Relaxed structures from a DFT study of CCCHCHCHCO adsorbed on Cu(111)

They can include metastable forms and reference structures, such as a clean host or a free molecule. Learned potentials proposed many of the starting structures, and made any amorphous part.

A slab (C6Cu64H3O), relaxed in rev-vdW-DF2 with the first 32 atoms held:
74
Lattice="10.2041 0 0 -5.102 8.837 0 0 0 22.5" pbc="T T F"
Cu 1.276 0.736 6
Cu 3.826 0.736 6
Cu 6.378 0.736 6
Cu 8.929 0.736 6
Cu 0 2.946 6
Cu 2.551 2.946 6
Cu 5.102 2.946 6
Cu 7.653 2.946 6
Cu -1.276 5.155 6
Cu 1.275 5.155 6
Cu 3.826 5.155 6
Cu 6.378 5.155 6
Cu -2.551 7.364 6
Cu 0 7.364 6
Cu 2.551 7.364 6
Cu 5.102 7.364 6
Cu 0 0 8.083
Cu 2.551 0 8.083
Cu 5.102 0 8.083
Cu 7.653 0 8.083
Cu -1.276 2.209 8.083
Cu 1.275 2.209 8.083
Cu 3.826 2.209 8.083
Cu 6.378 2.209 8.083
Cu -2.551 4.418 8.083
Cu 0 4.418 8.083
Cu 2.551 4.418 8.083
Cu 5.102 4.418 8.083
Cu -3.827 6.628 8.083
Cu -1.276 6.628 8.083
Cu 1.276 6.628 8.083
Cu 3.826 6.628 8.083
Cu -0.017 1.491 10.149
Cu 7.616 1.496 10.138
Cu 6.339 3.699 10.136
Cu -2.578 5.907 10.139
Cu -0.019 5.907 10.127
Cu 2.525 5.901 10.133
Cu 5.075 5.905 10.133
Cu -1.3 8.116 10.144
Cu 3.798 8.106 10.131
Cu 2.523 1.497 10.168
Cu 5.078 1.498 10.156
Cu -1.293 3.689 10.162
Cu 1.253 3.686 10.186
Cu 3.804 3.673 10.217
Cu -3.854 8.131 10.164
Cu 1.241 8.145 10.183
Cu 8.863 0.704 12.116
Cu 3.79 0.712 12.172
Cu 7.633 3.031 12.171
Cu -1.295 5.205 12.178
Cu 1.24 5.207 12.185
Cu 3.799 5.202 12.202
Cu 6.34 5.215 12.178
Cu -2.587 7.376 12.212
Cu -0.041 7.37 12.209
Cu 2.51 7.371 12.204
Cu 5.06 7.373 12.207
Cu 1.244 0.722 12.283
Cu 6.31 0.724 12.317
Cu -0.072 2.949 12.259
Cu 2.573 3.004 12.303
Cu 5.079 2.973 12.326
C 6.415 2.232 13.627
C 1.004 1.918 13.883
H 9.224 1.15 14.12
O 2.004 2.606 14.263
C -0.312 1.972 14.423
C 7.115 2.57 14.628
C -0.826 2.837 15.427
C 8.013 3.024 15.586
H -0.132 3.397 16.059
H 7.636 3.63 16.414

A slab (C6Cu64H3O), relaxed in rev-vdW-DF2 with the first 32 atoms held:
74
Lattice="10.2041 0 0 -5.102 8.837 0 0 0 22.5" pbc="T T F"
Cu 1.276 0.736 6
Cu 3.826 0.736 6
Cu 6.378 0.736 6
Cu 8.929 0.736 6
Cu 0 2.946 6
Cu 2.551 2.946 6
Cu 5.102 2.946 6
Cu 7.653 2.946 6
Cu -1.276 5.155 6
Cu 1.275 5.155 6
Cu 3.826 5.155 6
Cu 6.378 5.155 6
Cu -2.551 7.364 6
Cu 0 7.364 6
Cu 2.551 7.364 6
Cu 5.102 7.364 6
Cu 0 0 8.083
Cu 2.551 0 8.083
Cu 5.102 0 8.083
Cu 7.653 0 8.083
Cu -1.276 2.209 8.083
Cu 1.275 2.209 8.083
Cu 3.826 2.209 8.083
Cu 6.378 2.209 8.083
Cu -2.551 4.418 8.083
Cu 0 4.418 8.083
Cu 2.551 4.418 8.083
Cu 5.102 4.418 8.083
Cu -3.827 6.628 8.083
Cu -1.276 6.628 8.083
Cu 1.276 6.628 8.083
Cu 3.826 6.628 8.083
Cu -0.03 1.489 10.148
Cu 5.075 1.487 10.134
Cu 7.619 1.486 10.135
Cu -1.306 3.7 10.143
Cu 3.797 3.698 10.148
Cu -0.029 5.914 10.146
Cu 2.523 5.913 10.146
Cu 1.244 8.122 10.139
Cu 2.523 1.488 10.152
Cu 1.246 3.701 10.153
Cu 6.344 3.72 10.166
Cu -2.584 5.912 10.151
Cu 5.077 5.912 10.154
Cu -3.856 8.116 10.154
Cu -1.329 8.11 10.18
Cu 3.818 8.107 10.176
Cu 1.238 0.798 12.194
Cu 3.798 0.773 12.206
Cu 6.339 0.76 12.21
Cu 8.883 0.771 12.209
Cu -0.038 2.971 12.219
Cu 2.514 2.972 12.222
Cu 5.057 2.953 12.196
Cu 7.623 2.954 12.189
Cu -1.285 5.164 12.188
Cu 1.239 5.181 12.218
Cu 3.762 5.163 12.188
Cu -0.028 7.391 12.206
Cu 2.501 7.391 12.207
Cu 6.337 5.133 12.254
Cu -2.564 7.412 12.287
Cu 5.037 7.407 12.287
C -3.848 6.673 13.609
H 6.477 3.616 14.593
C 6.285 6.307 14.813
C 6.393 3.479 15.684
C 6.432 2.211 16.085
C 6.198 5.907 16.139
O 6.471 1.093 16.408
C 6.244 4.598 16.557
H 6.077 6.687 16.896
H 6.158 4.402 17.627

A slab (C6Cu64H3O), relaxed in rev-vdW-DF2 with the first 32 atoms held:
74
Lattice="10.2041 0 0 -5.102 8.837 0 0 0 22.5" pbc="T T F"
Cu 1.276 0.736 6
Cu 3.826 0.736 6
Cu 6.378 0.736 6
Cu 8.929 0.736 6
Cu 0 2.946 6
Cu 2.551 2.946 6
Cu 5.102 2.946 6
Cu 7.653 2.946 6
Cu -1.276 5.155 6
Cu 1.275 5.155 6
Cu 3.826 5.155 6
Cu 6.378 5.155 6
Cu -2.551 7.364 6
Cu 0 7.364 6
Cu 2.551 7.364 6
Cu 5.102 7.364 6
Cu 0 0 8.083
Cu 2.551 0 8.083
Cu 5.102 0 8.083
Cu 7.653 0 8.083
Cu -1.276 2.209 8.083
Cu 1.275 2.209 8.083
Cu 3.826 2.209 8.083
Cu 6.378 2.209 8.083
Cu -2.551 4.418 8.083
Cu 0 4.418 8.083
Cu 2.551 4.418 8.083
Cu 5.102 4.418 8.083
Cu -3.827 6.628 8.083
Cu -1.276 6.628 8.083
Cu 1.276 6.628 8.083
Cu 3.826 6.628 8.083
Cu -0.027 1.493 10.142
Cu 7.624 1.482 10.123
Cu -1.295 3.724 10.132
Cu 3.802 3.693 10.148
Cu 6.34 3.697 10.147
Cu 2.514 5.907 10.133
Cu 1.238 8.107 10.13
Cu 3.797 8.114 10.134
Cu 2.53 1.495 10.166
Cu 5.069 1.489 10.15
Cu 1.269 3.69 10.176
Cu -2.578 5.916 10.178
Cu -0.056 5.907 10.165
Cu 5.099 5.905 10.161
Cu -3.832 8.113 10.181
Cu -1.32 8.145 10.219
Cu 7.663 2.905 12.116
Cu 6.37 0.731 12.173
Cu 8.893 0.746 12.206
Cu 1.197 0.766 12.197
Cu -0.038 2.968 12.206
Cu 5.12 2.983 12.2
Cu 1.224 5.185 12.205
Cu 3.767 5.211 12.157
Cu 6.314 5.172 12.238
Cu -0.002 7.399 12.193
Cu 2.51 7.382 12.211
Cu 5.029 7.405 12.191
Cu 3.791 0.767 12.348
Cu 2.48 2.986 12.297
Cu -1.317 5.15 12.314
Cu -2.587 7.451 12.297
C 3.845 2.251 13.63
C -2.541 5.543 13.894
H 7.023 3.504 14.164
O -2.485 6.755 14.274
C 6.785 4.549 14.407
C 4.299 2.978 14.565
C 5.749 4.765 15.371
C 4.654 3.937 15.512
H 5.812 5.656 16.003
H 3.948 4.116 16.328

A slab (C6Cu64H3O), relaxed in rev-vdW-DF2 with the first 32 atoms held:
74
Lattice="10.2041 0 0 -5.102 8.837 0 0 0 22.5" pbc="T T F"
Cu 1.276 0.736 6
Cu 3.826 0.736 6
Cu 6.378 0.736 6
Cu 8.929 0.736 6
Cu 0 2.946 6
Cu 2.551 2.946 6
Cu 5.102 2.946 6
Cu 7.653 2.946 6
Cu -1.276 5.155 6
Cu 1.275 5.155 6
Cu 3.826 5.155 6
Cu 6.378 5.155 6
Cu -2.551 7.364 6
Cu 0 7.364 6
Cu 2.551 7.364 6
Cu 5.102 7.364 6
Cu 0 0 8.083
Cu 2.551 0 8.083
Cu 5.102 0 8.083
Cu 7.653 0 8.083
Cu -1.276 2.209 8.083
Cu 1.275 2.209 8.083
Cu 3.826 2.209 8.083
Cu 6.378 2.209 8.083
Cu -2.551 4.418 8.083
Cu 0 4.418 8.083
Cu 2.551 4.418 8.083
Cu 5.102 4.418 8.083
Cu -3.827 6.628 8.083
Cu -1.276 6.628 8.083
Cu 1.276 6.628 8.083
Cu 3.826 6.628 8.083
Cu 2.521 1.49 10.142
Cu 5.069 1.493 10.143
Cu 7.619 1.485 10.137
Cu -1.302 3.698 10.146
Cu -0.028 5.914 10.139
Cu 5.073 5.908 10.143
Cu -1.31 8.119 10.143
Cu 1.246 8.117 10.146
Cu -0.03 1.49 10.15
Cu 1.246 3.699 10.15
Cu 3.794 3.714 10.169
Cu 6.343 3.712 10.16
Cu -2.594 5.906 10.16
Cu 2.536 5.904 10.166
Cu -3.87 8.113 10.168
Cu 3.808 8.107 10.166
Cu 1.237 0.77 12.206
Cu 3.785 0.76 12.212
Cu 6.338 0.762 12.211
Cu 8.888 0.767 12.205
Cu 5.061 2.934 12.196
Cu -0.037 2.967 12.219
Cu 2.502 2.962 12.206
Cu 7.627 2.954 12.191
Cu -1.297 5.172 12.196
Cu 1.229 5.175 12.205
Cu -2.562 7.405 12.196
Cu -0.042 7.385 12.211
Cu 2.477 7.407 12.206
Cu 3.767 5.164 12.287
Cu 6.37 5.16 12.257
Cu 5.065 7.411 12.283
C 5.03 5.929 13.623
H 7.626 4.28 14.567
C 5.38 5.761 14.821
C -2.428 4.24 15.66
C -1.353 3.557 16.045
C 5.756 5.589 16.146
O -0.408 2.953 16.353
C 6.866 4.886 16.549
H 5.125 6.044 16.915
H 7.066 4.818 17.62

A slab (C6Cu64H3O), relaxed in rev-vdW-DF2 with the first 32 atoms held:
74
Lattice="10.2041 0 0 -5.102 8.837 0 0 0 22.5" pbc="T T F"
Cu 1.276 0.736 6
Cu 3.826 0.736 6
Cu 6.378 0.736 6
Cu 8.929 0.736 6
Cu 0 2.946 6
Cu 2.551 2.946 6
Cu 5.102 2.946 6
Cu 7.653 2.946 6
Cu -1.276 5.155 6
Cu 1.275 5.155 6
Cu 3.826 5.155 6
Cu 6.378 5.155 6
Cu -2.551 7.364 6
Cu 0 7.364 6
Cu 2.551 7.364 6
Cu 5.102 7.364 6
Cu 0 0 8.083
Cu 2.551 0 8.083
Cu 5.102 0 8.083
Cu 7.653 0 8.083
Cu -1.276 2.209 8.083
Cu 1.275 2.209 8.083
Cu 3.826 2.209 8.083
Cu 6.378 2.209 8.083
Cu -2.551 4.418 8.083
Cu 0 4.418 8.083
Cu 2.551 4.418 8.083
Cu 5.102 4.418 8.083
Cu -3.827 6.628 8.083
Cu -1.276 6.628 8.083
Cu 1.276 6.628 8.083
Cu 3.826 6.628 8.083
Cu -0.024 1.489 10.136
Cu 5.061 1.481 10.142
Cu 7.62 1.489 10.127
Cu -1.297 3.732 10.147
Cu 6.345 3.702 10.146
Cu -0.038 5.926 10.133
Cu 2.549 5.91 10.15
Cu 1.226 8.117 10.129
Cu 3.802 8.124 10.131
Cu 2.535 1.492 10.173
Cu 1.27 3.693 10.154
Cu 3.805 3.713 10.174
Cu -2.57 5.917 10.165
Cu 5.079 5.898 10.17
Cu -3.84 8.111 10.157
Cu -1.344 8.144 10.258
Cu 7.665 2.929 12.15
Cu 6.371 0.741 12.185
Cu 1.209 0.756 12.196
Cu 8.893 0.77 12.208
Cu -0.031 2.953 12.187
Cu 2.458 2.979 12.238
Cu 5.154 2.952 12.175
Cu 6.37 5.143 12.184
Cu -1.212 5.162 12.235
Cu 1.253 5.203 12.155
Cu -0.01 7.41 12.201
Cu 2.497 7.425 12.181
Cu 5.027 7.446 12.174
Cu 3.768 5.257 12.28
Cu 3.776 0.728 12.392
Cu -2.68 7.392 12.377
C 3.857 2.208 13.635
C -2.787 6.03 13.895
C 3.914 3.416 14.052
O -1.577 5.743 14.196
C 6.318 5.243 14.348
C 4.944 5.657 14.416
C 3.848 4.77 14.465
H 4.727 6.716 14.601
H 6.583 4.3 14.843
H 2.899 5.125 14.879
